Relaxed crystal structures

LiCl (Fm-3m), relaxed in PBE:
{"group": "Fm-3m", "cell": {"a": 5.15}, "sites": [["Li", "4a", 0, 0, 0], ["Cl", "4b", 0.5, 0.5, 0.5]]}

BaO (Fm-3m), relaxed in PBE:
{"group": "Fm-3m", "cell": {"a": 5.574}, "sites": [["Ba", "4a", 0, 0, 0], ["O", "4b", 0.5, 0.5, 0.5]]}

MgSe (Fm-3m), relaxed in PBE:
{"group": "Fm-3m", "cell": {"a": 5.509}, "sites": [["Mg", "4a", 0, 0, 0], ["Se", "4b", 0.5, 0.5, 0.5]]}

LiBr (Fm-3m), relaxed in PBE:
{"group": "Fm-3m", "cell": {"a": 5.51}, "sites": [["Li", "4a", 0, 0, 0], ["Br", "4b", 0.5, 0.5, 0.5]]}

InF (Fm-3m), relaxed in PBE:
{"group": "Fm-3m", "cell": {"a": 5.584}, "sites": [["In", "4a", 0, 0, 0], ["F", "4b", 0.5, 0.5, 0.5]]}
